Relaxed point defects in InI (Cmcm)

Each is one defect in a periodic cell, named by the atoms that it adds and removes. Nearby atoms may have rearranged, and its site needn't be the most stable one. Unless it was free, the lattice is the bulk crystal's, which may come from another functional.

One interstitial H atom (HI24In24, charge +1), relaxed in r2SCAN:
49
Lattice="0 -12.8833 0 -7.3207 -6.4417 9.6277 -7.3207 -6.4417 -9.6277" pbc="T T T"
In -6.948 -18.024 -8.533
I -7.421 -14.863 -8.386
In -7.654 -7.447 -6.213
I -9.769 -17.427 -6.01
In -5.289 -14.131 -5.994
I -4.814 -4.482 -6.031
I -7.342 -10.96 -5.912
I -9.892 -21.282 -3.62
In -6.918 -18.094 -3.615
I -7.437 -14.872 -3.617
H -10.028 -12.419 -3.642
In -4.351 -11.775 -3.614
In -8.982 -11.052 -3.62
I -4.948 -8.438 -3.608
I -7.352 -10.968 -1.326
In -2.871 -7.709 -1.254
In -12.689 -20.536 -1.178
I -9.765 -17.428 -1.223
In -10.175 -14.144 -1.179
In -5.292 -14.135 -1.237
I -12.145 -10.916 -1.172
I -2.346 -10.934 -1.202
I -4.816 -4.483 -1.193
In -7.654 -7.45 -1.012
I -5.026 -8.48 1.108
In -2.236 -5.23 1.075
I -9.8 -21.28 1.214
In -11.747 -18.189 1.175
I -7.424 -14.864 1.158
I -2.478 -14.837 1.184
In -4.429 -11.747 1.219
In -6.955 -18.023 1.298
I -12.34 -14.918 1.291
In -9.565 -11.673 1.335
I -9.665 -17.373 3.603
In -5.367 -14.097 3.572
I -7.299 -10.95 3.6
In -7.659 -7.689 3.623
In -2.851 -7.704 3.585
I -4.833 -4.47 3.566
In -10.191 -14.15 3.667
I -9.798 -21.299 6.016
In -6.909 -18.12 6.014
I -7.403 -14.875 6.014
In -9.385 -11.692 6.021
In -4.686 -11.599 6.009
I -4.967 -8.423 6.014
I -7.295 -10.948 8.435
In -7.659 -7.69 8.409

One interstitial H atom (HI24In24, charge -1), loosely relaxed in r2SCAN:
49
Lattice="0 -12.8833 0 -7.3207 -6.4417 9.6277 -7.3207 -6.4417 -9.6277" pbc="T T T"
I -7.298 -14.789 -8.358
In -6.925 -18.064 -8.292
I -7.35 -10.957 -6.088
In -7.761 -7.68 -6.055
I -9.763 -17.313 -6.031
In -5.148 -13.938 -5.962
I -4.803 -4.436 -5.889
I -9.871 -21.287 -3.613
In -7.064 -17.939 -3.62
I -7.349 -14.668 -3.619
In -9.332 -11.708 -3.605
In -4.074 -11.115 -3.612
H -2.88 -9.43 -3.608
I -5.62 -8.184 -3.603
In -2.673 -8.12 -1.838
In -5.152 -13.942 -1.27
I -4.809 -4.436 -1.326
I -9.763 -17.315 -1.199
I -12.153 -10.973 -1.167
In -7.766 -7.678 -1.165
In -12.412 -20.611 -1.062
In -10.153 -14.097 -1.144
I -7.348 -10.953 -1.131
I -2.211 -11.114 -0.905
In -6.93 -18.076 1.07
In -11.965 -17.983 1.12
I -2.547 -14.914 1.112
I -7.301 -14.798 1.131
I -4.923 -8.393 1.124
In -2.14 -5.346 1.074
I -9.871 -21.36 1.295
I -12.238 -14.84 1.287
In -9.458 -11.796 1.34
In -4.654 -11.544 1.277
I -9.52 -17.547 3.308
In -5.093 -14.168 3.45
In -7.579 -7.763 3.537
In -2.832 -7.654 3.55
I -4.835 -4.529 3.565
I -7.292 -11.008 3.65
In -9.999 -14.553 4.259
I -9.721 -21.203 6.019
In -6.905 -18.142 6.014
I -7.071 -14.854 6.014
In -4.57 -11.706 6.003
In -9.649 -11.54 6.026
I -4.941 -8.398 6.016
I -7.287 -11.011 8.396
In -7.57 -7.762 8.509

One interstitial H atom (HI24In24, atomic moments summing to 0.6 μB), loosely relaxed in r2SCAN:
49
Lattice="0 -12.8833 0 -7.3207 -6.4417 9.6277 -7.3207 -6.4417 -9.6277" pbc="T T T"
In -6.921 -18.051 -8.501
I -7.374 -14.85 -8.473
In -7.637 -7.627 -6.157
In -5.285 -14.112 -6.057
I -4.832 -4.483 -6.07
I -9.709 -17.355 -6.03
I -7.444 -10.979 -5.894
In -10.087 -13.977 -5.72
H -9.84 -12.902 -3.922
I -9.78 -20.881 -3.634
In -11.824 -18.089 -3.643
In -6.978 -18.094 -3.635
I -7.337 -14.902 -3.607
In -4.515 -11.722 -3.609
I -5.001 -8.465 -3.625
In -9.483 -11.068 -3.504
In -10.123 -14.12 -1.383
I -7.355 -10.991 -1.265
I -12.076 -10.903 -1.296
In -12.663 -20.438 -1.228
I -9.712 -17.354 -1.194
In -5.241 -14.142 -1.172
I -2.403 -10.924 -1.214
In -2.912 -7.695 -1.211
I -4.838 -4.504 -1.161
In -7.575 -7.634 -1.078
I -9.818 -21.287 1.189
In -11.788 -18.096 1.182
I -12.298 -14.872 1.213
I -7.384 -14.855 1.231
I -2.52 -14.862 1.202
In -9.452 -11.71 1.225
In -4.469 -11.637 1.225
I -5.016 -8.44 1.158
In -2.139 -5.334 1.222
In -6.922 -18.048 1.287
I -9.723 -17.366 3.615
In -10.223 -14.129 3.621
In -5.309 -14.03 3.603
I -7.324 -10.955 3.588
In -7.727 -7.696 3.591
I -4.75 -4.466 3.715
I -9.844 -21.314 6.009
In -6.953 -18.124 6.019
I -7.389 -14.856 6.005
In -9.396 -11.703 6.03
I -5.046 -8.463 6.022
In -7.74 -7.704 8.436
I -7.333 -10.96 8.45
